Relaxed crystal structures

LuNiBi (F-43m), relaxed in r2SCAN+rVV10:
{"group": "F-43m", "cell": {"a": 6.321}, "sites": [["Lu", "4a", 0, 0, 0], ["Ni", "4c", 0.25, 0.25, 0.25], ["Bi", "4b", 0.5, 0.5, 0.5]]}

LuPdBi (F-43m), relaxed in r2SCAN+rVV10:
{"group": "F-43m", "cell": {"a": 6.573}, "sites": [["Lu", "4a", 0, 0, 0], ["Pd", "4c", 0.25, 0.25, 0.25], ["Bi", "4b", 0.5, 0.5, 0.5]]}

LuAuSn (F-43m), relaxed in r2SCAN+rVV10:
{"group": "F-43m", "cell": {"a": 6.573}, "sites": [["Lu", "4a", 0, 0, 0], ["Au", "4c", 0.25, 0.25, 0.25], ["Sn", "4b", 0.5, 0.5, 0.5]]}

LuAuPb (F-43m), relaxed in r2SCAN+rVV10:
{"group": "F-43m", "cell": {"a": 6.673}, "sites": [["Lu", "4a", 0, 0, 0], ["Au", "4c", 0.25, 0.25, 0.25], ["Pb", "4b", 0.5, 0.5, 0.5]]}

LuAuBi (F-43m), relaxed in r2SCAN+rVV10:
{"group": "F-43m", "cell": {"a": 6.786}, "sites": [["Lu", "4a", 0, 0, 0], ["Au", "4c", 0.25, 0.25, 0.25], ["Bi", "4b", 0.5, 0.5, 0.5]]}

LuPdTe (F-43m), relaxed in r2SCAN+rVV10:
{"group": "F-43m", "cell": {"a": 6.526}, "sites": [["Lu", "4a", 0, 0, 0], ["Pd", "4c", 0.25, 0.25, 0.25], ["Te", "4b", 0.5, 0.5, 0.5]]}

LuPtBi (F-43m), relaxed in r2SCAN+rVV10:
{"group": "F-43m", "cell": {"a": 6.59}, "sites": [["Lu", "4a", 0, 0, 0], ["Pt", "4c", 0.25, 0.25, 0.25], ["Bi", "4b", 0.5, 0.5, 0.5]]}

LuRhBi (F-43m), relaxed in r2SCAN+rVV10:
{"group": "F-43m", "cell": {"a": 6.516}, "sites": [["Lu", "4a", 0, 0, 0], ["Rh", "4c", 0.25, 0.25, 0.25], ["Bi", "4b", 0.5, 0.5, 0.5]]}

LuRhPo (F-43m), relaxed in r2SCAN+rVV10:
{"group": "F-43m", "cell": {"a": 6.524}, "sites": [["Lu", "4a", 0, 0, 0], ["Rh", "4c", 0.25, 0.25, 0.25], ["Po", "4b", 0.5, 0.5, 0.5]]}

LuPdPb (F-43m), relaxed in r2SCAN+rVV10:
{"group": "F-43m", "cell": {"a": 6.572}, "sites": [["Lu", "4a", 0, 0, 0], ["Pd", "4c", 0.25, 0.25, 0.25], ["Pb", "4b", 0.5, 0.5, 0.5]]}

LuIrPo (F-43m), relaxed in r2SCAN+rVV10:
{"group": "F-43m", "cell": {"a": 6.555}, "sites": [["Lu", "4a", 0, 0, 0], ["Ir", "4c", 0.25, 0.25, 0.25], ["Po", "4b", 0.5, 0.5, 0.5]]}

LuPdSb (F-43m), relaxed in r2SCAN+rVV10:
{"group": "F-43m", "cell": {"a": 6.456}, "sites": [["Lu", "4a", 0, 0, 0], ["Pd", "4c", 0.25, 0.25, 0.25], ["Sb", "4b", 0.5, 0.5, 0.5]]}
